Relaxed structures: amorphous Fe59B35Ga6

A learned potential made each cell by melting and quenching, and DFT then relaxed it at 0 K.

A cell of the glass, with its volume free (B34Fe58Ga6), relaxed in r2SCAN:
98
Lattice="9.8076 0 0 0 9.8076 0 0 0 9.8076" pbc="T T T"
B 5.167 8.462 0.218
Fe 4.369 0.685 0.254
Fe 8.882 7.593 0.682
Fe 8.345 0.857 0.792
Fe 3.821 2.956 0.781
B 3.951 7.142 0.877
B 2.156 0.002 0.999
Ga 8.626 3.353 1.002
Fe 6.189 2.306 1.1
Fe 2.913 5.312 1.095
Fe 1.836 7.588 1.238
Fe 0.986 1.778 1.321
Fe 6.192 7.174 1.4
Fe 5.29 4.892 1.454
Fe 0.533 5.24 1.455
B 1.887 3.537 1.577
Fe 3.902 8.884 1.865
Fe 6.235 9.719 1.91
Fe 0.237 9.141 2.247
B 4.492 1.289 2.383
Fe 8.169 5.931 2.461
B 0.361 7.009 2.544
B 7.686 8.19 2.638
B 7.608 1.7 2.665
B 4.779 3.056 2.706
B 1.987 6.123 2.816
B 8.21 0.027 2.912
Fe 2.347 0.535 2.962
Fe 6.848 3.764 3.043
Fe 4.046 6.669 2.95
B 1.697 2.526 3.152
Fe 2.91 4.214 3.197
B 5.783 7.869 3.242
B 6.094 5.893 3.265
Ga 9.304 3.828 3.356
Fe 9.695 1.438 3.557
Fe 2.028 8.006 3.641
Fe 5.929 1.798 4.008
Fe 4.554 9.425 3.98
B 7.189 7.098 4.058
Fe 0.523 5.763 4.241
Fe 9.15 7.805 4.244
Fe 3.539 2.159 4.321
B 7.856 1.075 4.375
Fe 5.005 4.422 4.428
B 0.929 9.568 4.415
Fe 6.89 9.106 4.492
B 1.557 1.415 4.779
Fe 7.628 5.233 4.861
Fe 2.831 5.926 4.925
Fe 1.197 3.434 4.995
B 3.527 7.867 5.004
Fe 5.333 6.755 5.162
B 6.599 3.395 5.423
B 3.164 3.933 5.432
Fe 8.519 2.703 5.528
Fe 2.821 9.752 5.503
B 4.767 0.878 5.599
Fe 9.069 9.766 5.725
B 9.438 4.565 5.844
Fe 1.236 7.77 5.854
B 9.36 6.328 6.042
Fe 7.522 7.351 6.221
Fe 6.807 1.163 6.285
Fe 4.864 2.814 6.448
B 6 4.781 6.355
Fe 5.568 8.848 6.504
Fe 2.396 2.381 6.724
Fe 1.437 5.209 6.762
Fe 3.964 5.054 6.999
Fe 3.555 7.52 7.053
B 5.875 6.288 7.23
Fe 7.928 5.094 7.316
B 7.622 9.175 7.279
Ga 1.418 9.714 7.373
Fe 0.128 3.122 7.452
Fe 4.043 0.683 7.551
Fe 9.394 7.836 7.677
Fe 8.934 0.891 7.895
Ga 7.51 2.724 8.324
B 3.763 2.972 8.391
B 4.829 8.73 8.386
Fe 5.673 4.215 8.546
Fe 6.794 7.733 8.627
Fe 6.441 0.36 8.82
B 5.276 2.14 8.782
Fe 2.314 6.236 8.807
Ga 9.765 5.467 8.873
Fe 4.77 6.516 9.01
Fe 2.199 1.418 9.104
B 3.729 4.616 9.121
B 8.261 9.122 9.051
Fe 1.748 3.712 9.24
Fe 2.916 8.646 9.207
B 0.106 1.971 9.312
B 0.893 7.581 9.274
Fe 0.445 9.524 9.625
Ga 7.315 5.555 9.795

A cell of the glass, with its volume free (B36Fe60Ga6), relaxed in r2SCAN:
102
Lattice="9.9634 0 0 0 9.9634 0 0 0 9.9634" pbc="T T T"
B 8.375 2.24 0.089
Ga 2.184 6.924 0.524
Ga 4.397 4.872 0.708
Fe 2.704 2.594 0.801
B 0.229 5.003 0.809
Fe 6.157 9.411 0.818
Fe 5.142 2.324 0.92
B 0.884 3.441 0.893
Fe 8.132 5.619 0.969
Fe 8.363 8.117 1.04
Fe 3.884 0.189 1.112
Fe 0.166 1.443 1.159
Fe 0.736 8.863 1.405
Fe 4.195 7.723 1.58
B 2.022 0.727 1.722
Fe 8.894 3.461 1.787
Fe 7.416 1.553 1.877
B 8.991 0.031 1.994
Fe 0.169 6.574 2.06
Fe 6.373 7.33 2.228
B 5.431 0.745 2.307
Fe 6.439 4.285 2.342
Fe 1.728 4.787 2.263
B 2.641 9.138 2.305
B 3.446 5.951 2.432
B 8.288 6.953 2.77
B 5.677 2.37 2.884
Fe 1.388 2.534 2.886
Fe 3.86 3.853 2.91
B 5.808 9.131 2.934
Fe 3.612 1.468 3.223
Fe 2.204 7.395 3.23
Fe 7.987 9.08 3.475
Fe 1.002 9.954 3.543
Fe 8.834 4.951 3.606
B 7.081 6.09 3.619
B 7.366 2.934 3.744
Fe 8.984 1.515 3.805
Fe 4.984 5.935 3.768
B 0.928 5.687 3.944
B 2.729 5.496 4.056
Fe 9.876 7.683 4.137
Fe 3.871 9.171 4.053
Fe 6.05 0.762 4.254
B 6.831 4.646 4.441
B 1.029 1.784 4.703
Fe 5.421 3.203 4.67
Fe 6.155 7.971 4.737
B 3.948 4.645 4.963
B 2.025 8.529 5.017
Fe 2.902 2.879 5.209
Fe 0.578 3.738 5.249
B 4.279 1.259 5.298
B 7.483 1.904 5.286
B 9.718 5.659 5.268
B 8.26 8.173 5.469
Fe 2.327 0.531 5.606
Fe 7.673 6.147 5.715
Fe 1.505 6.673 5.726
Fe 3.871 7.037 5.712
Fe 8.067 3.726 5.873
Fe 7.536 9.958 5.992
Fe 9.68 1.49 6.224
B 9.444 7.091 6.175
Fe 0.208 9.111 6.154
Fe 4.867 9.411 6.307
Fe 5.491 4.992 6.379
Fe 5.81 1.937 6.575
Ga 2.786 4.816 6.826
B 9.588 3.244 7.295
Fe 0.136 5.224 7.274
Ga 6.017 7.36 7.277
Fe 2.493 8.536 7.251
B 1.527 0.558 7.454
Fe 3.663 1.111 7.505
Fe 1.717 2.729 7.473
B 0.565 7.402 7.473
B 8.706 0.19 7.67
Fe 8.454 8.074 7.717
B 6.189 3.612 7.808
Fe 7.806 2.18 7.949
B 1.871 6.51 8.043
Fe 6.476 0.028 8.141
Fe 7.71 5.227 8.079
B 5.626 5.083 8.54
Fe 4.117 3.55 8.571
Fe 3.887 6.309 8.567
Fe 0.072 1.555 8.686
B 5.563 2.039 8.686
Ga 4.289 8.783 9.038
Ga 0.444 8.966 8.97
Fe 9.455 3.808 9.291
Fe 1.941 4.699 9.291
Fe 9.926 6.469 9.35
B 7.954 6.895 9.305
B 7.076 8.379 9.265
B 3.939 1.586 9.433
Fe 2.176 0.543 9.46
Fe 8.374 0.169 9.784
B 6.767 1.459 9.802
Fe 6.8 3.721 9.881
Fe 6.02 6.626 9.895

A cell of the glass, with its volume free (B34Fe58Ga6), relaxed in r2SCAN:
98
Lattice="9.8498 0 0 0 9.8498 0 0 0 9.8498" pbc="T T T"
Fe 9.116 9.815 0.015
Ga 3.195 1.751 0.121
Ga 3.396 5.987 0.16
Fe 6.199 9.149 0.385
Fe 0.63 6.07 0.509
Ga 1.846 3.88 0.7
B 9.179 4.328 0.699
Fe 5.757 5.533 0.743
Fe 1.568 9.76 0.805
Fe 5.412 1.627 0.867
B 6.729 7.211 1.125
Fe 9.69 2.284 1.238
Fe 7.314 3.618 1.215
Ga 7.628 1.092 1.471
Fe 4.176 3.604 1.588
Fe 8.37 5.978 1.862
Fe 0.067 8.061 1.881
Fe 2.47 7.519 1.98
Fe 4.861 7.846 1.964
B 9.769 0.297 2.073
Fe 3.915 0.351 2.281
B 4.346 5.741 2.303
Fe 7.601 8.581 2.342
B 5.982 0.138 2.526
B 5.807 4.473 2.555
B 0.624 6.243 2.636
Ga 1.925 2.481 2.831
B 8.257 2.721 2.832
Fe 9.705 4.223 2.88
Fe 6.127 2.446 3.026
Fe 6.425 6.375 3.148
B 7.479 4.347 3.228
Fe 2.326 5.109 3.202
Fe 1.692 0.037 3.378
B 4.269 4.394 3.519
B 9.434 9.265 3.53
B 3.317 8.512 3.596
Fe 9.686 1.601 3.807
B 5.216 0.872 3.973
Fe 1.3 7.627 4.097
Fe 5.419 8.643 4.138
Fe 7.363 0.492 4.328
Fe 3.799 2.394 4.349
B 0.488 5.692 4.337
Fe 4.056 6.62 4.303
B 3.631 0.233 4.383
Fe 8.213 7.839 4.542
Fe 5.927 4.324 4.693
Fe 7.957 2.931 4.807
Fe 8.302 5.396 4.911
B 5.918 2.162 5.083
Fe 1.172 3.737 5.067
B 6.412 6.92 5.151
Fe 3.738 4.5 5.488
Fe 0.158 9.228 5.537
B 9.79 6.857 5.648
Fe 1.482 1.333 5.661
B 8.928 1.26 5.691
Fe 2.965 8.721 5.735
B 6.739 8.636 5.814
Fe 1.926 6.024 5.857
Fe 5.064 0.365 6.042
B 5.517 5.738 6.102
B 8.077 9.588 6.191
B 2.86 2.893 6.26
B 3.855 6.176 6.509
B 1.268 7.78 6.456
Fe 5.167 7.736 6.622
Fe 7.069 1.622 6.811
Fe 4.905 2.872 6.806
Fe 9.219 3.062 6.83
Fe 6.944 4.252 6.931
B 0.757 4.689 6.931
Fe 7.77 6.866 7.051
B 1.415 2.976 7.205
B 8.86 5.064 7.212
Fe 2.996 1.255 7.505
Fe 9.281 0.641 7.575
B 3.915 9.182 7.607
Fe 2.722 4.634 7.745
Fe 0.31 6.582 7.885
Fe 2.99 7.305 7.909
Fe 7.094 9.106 7.979
Fe 1.457 9.165 8.034
B 9.193 8.51 8.137
Fe 5.165 5.683 8.176
Fe 5.277 0.902 8.438
B 5.099 8.268 8.573
Fe 0.246 4.088 8.795
Fe 1.013 1.784 8.916
Fe 8.089 2.248 9.064
Ga 5.691 3.434 9.074
Fe 7.8 5.15 9.086
B 6.322 7.187 9.179
B 0.401 8.067 9.544
Fe 8.303 7.465 9.682
Fe 3.667 9.171 9.734
B 2.058 7.756 9.754

A cell of the glass, with its volume free (B36Fe60Ga6), relaxed in r2SCAN:
102
Lattice="9.9496 0 0 0 9.9496 0 0 0 9.9496" pbc="T T T"
B 0.788 2.082 0.063
Fe 7.11 6.978 0.069
Fe 0.921 8.261 0.151
B 6.229 4.853 0.318
B 7.293 9.227 0.318
Fe 3.213 7.434 0.435
Ga 3.54 4.514 0.512
B 9.324 5.004 0.564
B 9.346 6.832 0.673
Fe 5.09 9.137 0.745
B 8.685 8.391 0.807
B 2.247 2.582 0.975
Fe 1.215 5.786 0.981
B 9.104 2 1.149
Fe 7.777 3.648 1.182
Fe 6.374 1.201 1.307
Fe 5.142 6.376 1.483
Fe 0.479 3.5 1.635
Fe 1.096 0.942 1.699
Fe 3.922 1.704 1.824
B 6.868 5.346 1.857
Ga 2.808 9.277 1.932
Fe 8.737 0.127 2.036
Fe 6.876 8.407 2.335
Fe 5.453 3.712 2.416
Fe 8.852 5.787 2.433
Fe 0.026 8.054 2.528
Ga 2.479 6.782 2.728
Fe 2.916 4.251 2.814
B 5.286 9.922 2.825
B 0.975 4.97 2.927
B 9.798 1.795 3.034
B 6.973 0.44 3.22
Fe 7.86 2.29 3.205
B 7.548 4.316 3.188
B 4.404 5.618 3.287
Fe 4.6 7.858 3.452
B 3.779 2.645 3.795
Fe 6.347 5.917 3.754
Fe 1.051 0.052 3.926
Fe 1.711 2.381 3.884
Fe 9.556 3.798 4.035
Fe 3.56 0.4 4.057
Fe 5.561 1.766 4.053
Fe 0.411 6.306 4.343
Fe 8.06 7.563 4.262
B 8.319 5.431 4.441
Fe 8.637 9.828 4.355
B 1.486 4.595 4.615
B 0.017 8.282 4.64
Fe 4.896 4.148 4.804
B 2.922 3.814 4.94
Fe 3.218 5.959 4.935
Fe 6.177 9.456 4.857
B 7.358 1.389 4.995
B 6.074 7.459 5.035
Ga 2.243 8.168 5.092
Fe 7.134 3.763 5.375
Ga 9.791 1.659 5.466
B 7.329 6.133 5.685
B 4.645 0.454 5.855
Fe 3.856 2.32 5.971
Fe 4.416 8.307 6.143
Fe 2.344 0.536 6.26
Fe 1.371 3.266 6.294
Fe 9.122 4.802 6.288
Fe 5.313 5.977 6.295
Fe 9.164 7.207 6.383
Fe 0.317 9.283 6.44
Fe 6.147 1.874 6.624
Fe 1.347 5.992 6.575
Fe 8.01 0.248 6.743
Fe 6.953 7.995 6.862
B 5.485 3.919 6.993
B 5.887 9.734 6.95
Fe 3.367 4.395 7.075
B 3.491 6.557 7.08
B 9.258 3.029 7.232
B 2.668 2.147 7.675
Fe 7.277 5.756 7.744
B 0.488 4.316 7.795
Fe 4.212 0.433 7.916
Fe 0.597 1.491 7.894
B 0.66 7.664 7.92
Fe 2.62 8.375 7.936
B 8.237 1.869 8.112
B 0.79 9.418 8.406
Fe 6.797 3.404 8.592
Ga 5.067 7.838 8.573
Fe 8.688 8.259 8.603
Fe 4.439 2.744 8.69
Fe 9.611 5.947 8.681
Fe 2.244 6.043 8.725
Fe 6.602 0.572 8.824
Fe 4.976 5.366 8.771
Fe 1.872 3.488 8.991
Fe 9.315 3.317 9.246
Fe 2.45 0.718 9.523
B 7.888 4.901 9.497
Fe 9.24 0.462 9.602
B 7.784 2.02 9.835
B 4.727 1.021 9.856
